Relaxed structures from a DFT study of an O vacancy in amorphous InGaZnO4 of low density (4.75 g/cm³)

They can include metastable forms and reference structures, such as a clean host or a free molecule. Learned potentials proposed many of the starting structures, and made any amorphous part.

A periodic cell (Ga24In24O95Zn24), relaxed in HSE06:
167
Lattice="13.7055 0 0 0 13.7055 0 0 0 13.7055" pbc="T T T"
Zn 12.047 11.402 0.031
In 6.906 1.444 0.086
O 7.482 8.214 0.187
Zn 1.052 10.911 0.229
O 13.09 1.028 0.357
Ga 7.595 6.391 0.391
Ga 3.11 8.276 0.402
O 10.283 11.551 0.714
O 4.838 7.969 0.778
In 3.953 11.419 0.813
O 8.553 0.534 0.944
Ga 10.332 7.523 0.851
Zn 3.701 2.072 0.965
O 6.279 5.236 0.993
O 11.761 6.337 0.971
O 5.851 10.632 1.037
O 2.452 9.925 1.137
In 10.35 4.451 1.152
In 0.044 6.866 1.154
O 5.531 2.314 1.275
O 9.157 6.142 1.267
O 2.126 7.044 1.304
In 1.008 0.141 1.364
O 13.466 12.032 1.367
Ga 6.397 8.934 1.585
Zn 12.246 1.963 1.756
O 8.757 3.183 1.935
Zn 5.013 6.432 1.985
O 2.229 1.695 2.061
Zn 6.761 3.69 2.109
O 10.555 8.728 2.145
O 11.83 3.713 2.305
O 13.444 8.634 2.267
In 9.686 10.605 2.371
Ga 9.144 1.469 2.514
O 7.817 9.776 2.596
O 3.816 12.247 2.694
O 10.874 0.959 2.795
O 0.577 5.673 2.863
Zn 1.523 9.133 2.878
O 6.1 7.709 3.043
O 3.835 5.358 3.051
Ga 2.296 6.312 3.075
Ga 11.983 8.777 3.368
In 13.191 11.849 3.432
O 1.163 13.373 3.466
O 13.325 1.899 3.596
In 13.313 4.097 3.739
O 11.524 10.616 3.663
Ga 2.385 12.011 3.824
O 1.145 10.708 3.915
O 6.407 3.774 3.966
O 2.505 7.907 3.955
In 1.756 1.633 4.085
O 8.968 11.643 4.111
O 8.407 1.258 4.215
Ga 7.593 10.321 4.308
Zn 4.978 12.572 4.26
Ga 11.861 1.054 4.397
Zn 4.922 4.799 4.539
O 1.405 3.57 4.736
O 12.211 13.02 4.821
O 5.772 0.521 4.871
Ga 6.013 7.853 4.864
O 11.838 8.041 4.969
O 6.461 11.59 4.992
Zn 10.667 11.853 5.067
In 7.817 3.109 5.195
O 12.147 4.888 5.244
In 7.75 13.27 5.25
O 3.268 12.404 5.337
O 7.372 8.976 5.497
O 5.831 6.228 5.716
O 4.705 8.887 5.669
O 3.033 1.797 5.885
O 11.313 1.886 5.932
In 10.499 3.878 5.91
In 12.898 6.719 5.977
In 2.759 8.289 6.03
Ga 4.834 1.255 6.219
O 3.929 4.452 6.201
O 1.209 6.86 6.205
Ga 2.357 3.565 6.299
O 9.733 12.757 6.489
Zn 6.005 9.983 6.698
O 6.16 2.518 6.947
Ga 3.034 11.582 6.943
Ga 4.699 5.883 7.117
O 2.047 9.982 7.066
Zn 10.781 0.53 7.269
O 7.283 13.424 7.375
O 4.702 11.19 7.515
O 4.559 0.196 7.702
O 3.428 7.03 7.704
O 1.424 4.073 7.781
O 10.554 4.88 7.786
Zn 8.715 11.988 7.915
Zn 7.567 1.436 8.137
O 13.054 6.462 8.051
O 7.182 10.804 8.11
Ga 5.854 12.441 8.134
In 1.489 6.157 8.172
O 1.969 12.446 8.214
O 9.497 1.667 8.335
Ga 5.452 3.213 8.584
In 2.782 0.67 8.687
Zn 9.701 3.535 8.725
O 5.271 5.037 8.683
O 0.828 1.314 8.859
Zn 0.233 3.095 8.961
Ga 11.816 5.57 9.01
In 1.518 10.476 9.049
O 11.594 13.504 9.023
O 3.935 2.45 9.303
Zn 13.61 13.463 9.521
O 6.848 2.514 9.625
O 12.512 4.041 9.815
O 9.197 11.711 9.767
Zn 7.798 10.223 9.872
O 13.359 11.433 9.888
O 5.934 12.666 9.976
Zn 10.256 0.903 10.066
O 3.305 10.584 10.05
In 11.188 11.729 10.13
O 2.131 6.07 10.158
O 0.716 8.878 10.198
In 4.141 5.718 10.363
O 11.244 6.628 10.434
O 8.648 8.489 10.384
O 9.473 3.594 10.552
O 3.206 0.125 10.747
O 11.41 9.694 10.689
O 5.161 7.416 10.838
Zn 4.182 12.148 10.78
Ga 10.335 8.207 10.93
Ga 8.033 2.661 11.07
Ga 13.215 9.895 11.072
O 8.553 0.802 11.165
In 4.285 9.281 11.243
Ga 7.018 13.435 11.186
In 4.31 2.08 11.337
Zn 11.299 3.429 11.293
O 6.424 9.782 11.306
O 11.446 1.558 11.438
Zn 1.371 7.39 11.4
O 0.397 0.08 11.54
O 4.648 4.145 11.637
In 7.094 7.821 11.622
O 5.819 0.818 12.135
Ga 2.094 0.208 12.219
O 11.325 12.698 12.23
O 7.454 5.946 12.308
O 2.775 8.381 12.34
Ga 12.542 0.507 12.376
In 11.888 6.159 12.428
O 4.426 11.23 12.504
O 7.632 12.321 12.52
O 7.444 3.1 12.711
Zn 6.137 4.559 12.74
O 0.081 6.81 12.732
O 10.485 7.779 12.742
O 13.349 10.34 12.818
O 2.94 1.725 12.897
Zn 6.401 10.887 12.916
O 11.167 4.322 12.95
In 9.43 12.965 13.208
O 2.163 12.71 13.693
